Relaxed structures: Fm-3m YSb(100) on C2/m As2Te3(201)

8 cells of YSb(100) on 3 of As2Te3(201), with [010] along [010]; the film is strained by +4.0% and −2.6% in the plane and +0.1% along its normal. The learned potential PET-MAD placed the film on the substrate, for up to three pairs of terminations. DFT then relaxed up to 6 Å on each side of the interface, with the rest of the substrate held and the rest of the film rigid, and the same atoms of each slab alone.

The interface (48 As, 32 Sb, 72 Te and 32 Y atoms), relaxed in r2SCAN+rVV10:
184
Lattice="-12.0649 0 0 -6.0325 -12.8839 0 0 0 48" pbc="T T F"
Te -14.069 -12.171 7.376
Te -10.047 -12.171 7.376
Te -6.025 -12.171 7.376
Te -16.081 -8.785 7.934
Te -12.059 -8.785 7.934
Te -8.037 -8.785 7.934
Te -14.081 -5.152 8.634
Te -10.06 -5.152 8.634
Te -6.038 -5.152 8.634
As -12.053 -1.547 8.679
As -8.032 -1.547 8.679
As -4.01 -1.547 8.679
As -16.088 -11.185 9.219
As -12.067 -11.185 9.219
As -8.045 -11.185 9.219
As -14.078 -8.048 9.814
As -10.057 -8.048 9.814
As -6.035 -8.048 9.814
As -12.061 -4.759 10.416
As -8.04 -4.759 10.416
As -4.018 -4.759 10.416
Te -10.043 -1.137 10.422
Te -6.021 -1.137 10.422
Te -2 -1.137 10.422
Te -14.07 -10.426 11.11
Te -10.048 -10.426 11.11
Te -6.026 -10.426 11.11
Te -12.059 -7.056 11.703
Te -8.038 -7.056 11.703
Te -4.016 -7.056 11.703
Te -10.054 -3.829 13.023
Te -6.032 -3.829 13.023
Te -2.011 -3.829 13.023
Te -12.065 -0.462 13.665
Te -8.043 -0.462 13.665
Te -4.022 -0.462 13.665
As -14.076 -6.161 14.261
As -10.054 -6.161 14.261
As -6.032 -6.161 14.261
Te -16.087 -9.829 14.406
Te -12.065 -9.829 14.406
Te -8.043 -9.829 14.406
As -12.065 -2.903 14.943
As -8.043 -2.903 14.943
As -4.022 -2.903 14.943
As -16.087 -12.614 15.515
As -12.065 -12.614 15.515
As -8.043 -12.614 15.515
Te -12.065 -5.688 16.052
Te -8.043 -5.688 16.052
Te -4.022 -5.688 16.052
As -14.076 -9.356 16.197
As -10.054 -9.356 16.197
As -6.032 -9.356 16.197
Te -10.054 -2.171 16.793
Te -6.032 -2.171 16.793
Te -2.011 -2.171 16.793
Te -14.076 -11.688 17.436
Te -10.054 -11.688 17.436
Te -6.032 -11.688 17.436
Te -12.065 -8.456 18.703
Te -8.043 -8.456 18.703
Te -4.022 -8.456 18.703
Te -14.076 -5.089 19.346
Te -10.054 -5.089 19.346
Te -6.032 -5.089 19.346
As -16.087 -10.788 19.942
As -12.065 -10.788 19.942
As -8.043 -10.788 19.942
Te -12.065 -1.572 20.087
Te -8.043 -1.572 20.087
Te -4.022 -1.572 20.087
As -14.076 -7.53 20.624
As -10.054 -7.53 20.624
As -6.032 -7.53 20.624
As -12.065 -4.357 21.196
As -8.043 -4.357 21.196
As -4.022 -4.357 21.196
Te -14.076 -10.315 21.733
Te -10.054 -10.315 21.733
Te -6.032 -10.315 21.733
As -10.054 -1.099 21.878
As -6.032 -1.099 21.878
As -2.011 -1.099 21.878
Te -12.065 -6.798 22.474
Te -8.043 -6.798 22.474
Te -4.022 -6.798 22.474
Te -10.054 -3.431 23.117
Te -6.032 -3.431 23.117
Te -2.011 -3.431 23.117
Te -4.022 -0.246 24.288
Te -12.076 -0.293 24.523
Te -8.037 -0.293 24.523
Te -12.055 -9.792 24.941
Te -8.059 -9.791 24.939
Te -16.088 -9.85 25.001
Te -10.056 -6.089 25.353
As -4.022 -2.545 25.533
Te -14.156 -6.278 25.724
Te -5.961 -6.274 25.722
As -12.081 -2.688 25.862
As -8.027 -2.689 25.854
As -16.092 -12.266 26.328
As -12.116 -12.203 26.301
As -7.997 -12.2 26.3
As -10.057 -9.044 26.542
As -14.033 -9.014 26.903
As -6.087 -9.008 26.902
As -11.979 -5.483 27.107
As -8.136 -5.478 27.104
Te -5.939 -2.118 27.462
Te -2.107 -2.114 27.464
As -4.024 -5.83 27.615
Te -10.054 -2.14 27.633
Te -14.015 -11.511 28.186
Te -6.099 -11.506 28.186
Te -10.055 -11.172 28.196
Te -4.026 -8.287 28.6
Te -12.19 -7.678 28.841
Te -7.923 -7.674 28.841
Y -10.055 -9.206 31.044
Sb -13.064 -2.785 31.131
Sb -7.043 -2.785 31.132
Sb -16.086 -12.448 31.245
Sb -4.02 -5.921 31.226
Y -13.077 -12.503 31.308
Sb -10.053 -12.549 31.257
Y -7.03 -12.503 31.308
Sb -13.085 -9.319 31.304
Sb -7.025 -9.32 31.302
Y -13.055 -5.946 31.35
Sb -10.052 -5.877 31.267
Y -10.054 -2.755 31.321
Y -7.05 -5.945 31.351
Y -4.021 -2.774 31.4
Y -16.087 -9.255 31.506
Y -16.085 -12.448 34.349
Y -10.053 -12.404 34.338
Sb -10.053 -9.208 34.303
Y -10.053 -6.009 34.331
Y -4.021 -5.977 34.344
Y -13.064 -2.759 34.322
Y -7.043 -2.759 34.322
Sb -13.068 -12.426 34.379
Sb -7.038 -12.425 34.379
Y -13.043 -9.193 34.368
Y -7.063 -9.193 34.367
Sb -13.071 -5.986 34.402
Sb -7.035 -5.986 34.402
Sb -10.053 -2.762 34.386
Sb -4.021 -2.764 34.412
Sb -16.085 -9.197 34.467
Sb -16.085 -12.423 37.416
Sb -10.053 -12.423 37.416
Sb -13.069 -9.202 37.416
Sb -7.037 -9.202 37.416
Sb -10.053 -5.981 37.416
Sb -4.021 -5.981 37.416
Sb -13.069 -2.76 37.416
Sb -7.037 -2.76 37.416
Y -13.069 -12.425 37.501
Y -7.037 -12.425 37.501
Y -16.086 -9.204 37.501
Y -10.053 -9.204 37.501
Y -13.069 -5.983 37.501
Y -7.037 -5.983 37.501
Y -10.053 -2.762 37.501
Y -4.021 -2.762 37.501
Y -16.088 -12.427 40.401
Y -10.055 -12.427 40.401
Y -13.072 -9.206 40.401
Y -7.039 -9.206 40.401
Y -10.055 -5.985 40.401
Y -4.023 -5.985 40.401
Y -13.072 -2.764 40.401
Y -7.039 -2.764 40.401
Sb -13.07 -12.423 40.652
Sb -7.038 -12.423 40.652
Sb -16.086 -9.202 40.652
Sb -10.054 -9.202 40.652
Sb -13.07 -5.981 40.652
Sb -7.038 -5.981 40.652
Sb -10.054 -2.76 40.652
Sb -4.021 -2.76 40.652

The strained slab of Fm-3m YSb(100) alone (32 Sb and 32 Y atoms), relaxed in r2SCAN+rVV10:
64
Lattice="-12.0649 0 0 -6.0325 -12.8839 0 0 0 23.04" pbc="T T F"
Sb -16.086 -12.449 6.78
Sb -10.053 -12.449 6.78
Sb -13.069 -9.228 6.78
Sb -7.037 -9.228 6.78
Sb -10.053 -6.007 6.78
Sb -4.021 -6.007 6.78
Sb -13.069 -2.786 6.78
Sb -7.037 -2.786 6.78
Y -13.07 -12.45 7.019
Y -7.037 -12.45 7.019
Y -16.086 -9.229 7.019
Y -10.053 -9.229 7.019
Y -13.069 -6.008 7.019
Y -7.037 -6.008 7.019
Y -10.053 -2.787 7.019
Y -4.021 -2.787 7.019
Y -16.086 -12.453 9.929
Y -10.054 -12.453 9.929
Y -13.07 -9.232 9.929
Y -7.037 -9.232 9.929
Y -10.054 -6.011 9.929
Y -4.021 -6.011 9.929
Y -13.07 -2.79 9.929
Y -7.037 -2.79 9.929
Sb -13.07 -12.452 10.021
Sb -7.037 -12.452 10.021
Sb -16.086 -9.231 10.021
Sb -10.053 -9.231 10.021
Sb -13.07 -6.01 10.021
Sb -7.037 -6.01 10.021
Sb -10.053 -2.789 10.021
Sb -4.021 -2.789 10.021
Sb -16.087 -12.455 13.021
Sb -10.055 -12.455 13.021
Sb -13.071 -9.234 13.021
Sb -7.039 -9.234 13.021
Sb -10.055 -6.013 13.021
Sb -4.022 -6.013 13.021
Sb -13.071 -2.792 13.021
Sb -7.039 -2.792 13.021
Y -13.071 -12.457 13.106
Y -7.039 -12.457 13.106
Y -16.087 -9.236 13.106
Y -10.055 -9.236 13.106
Y -13.071 -6.015 13.106
Y -7.039 -6.015 13.106
Y -10.055 -2.794 13.106
Y -4.023 -2.794 13.106
Y -16.09 -12.459 16.006
Y -10.057 -12.459 16.006
Y -13.073 -9.238 16.006
Y -7.041 -9.238 16.006
Y -10.057 -6.017 16.006
Y -4.025 -6.017 16.006
Y -13.073 -2.796 16.006
Y -7.041 -2.796 16.006
Sb -13.072 -12.455 16.258
Sb -7.04 -12.455 16.258
Sb -16.088 -9.234 16.258
Sb -10.056 -9.234 16.258
Sb -13.072 -6.013 16.258
Sb -7.04 -6.013 16.258
Sb -10.056 -2.792 16.258
Sb -4.023 -2.792 16.258
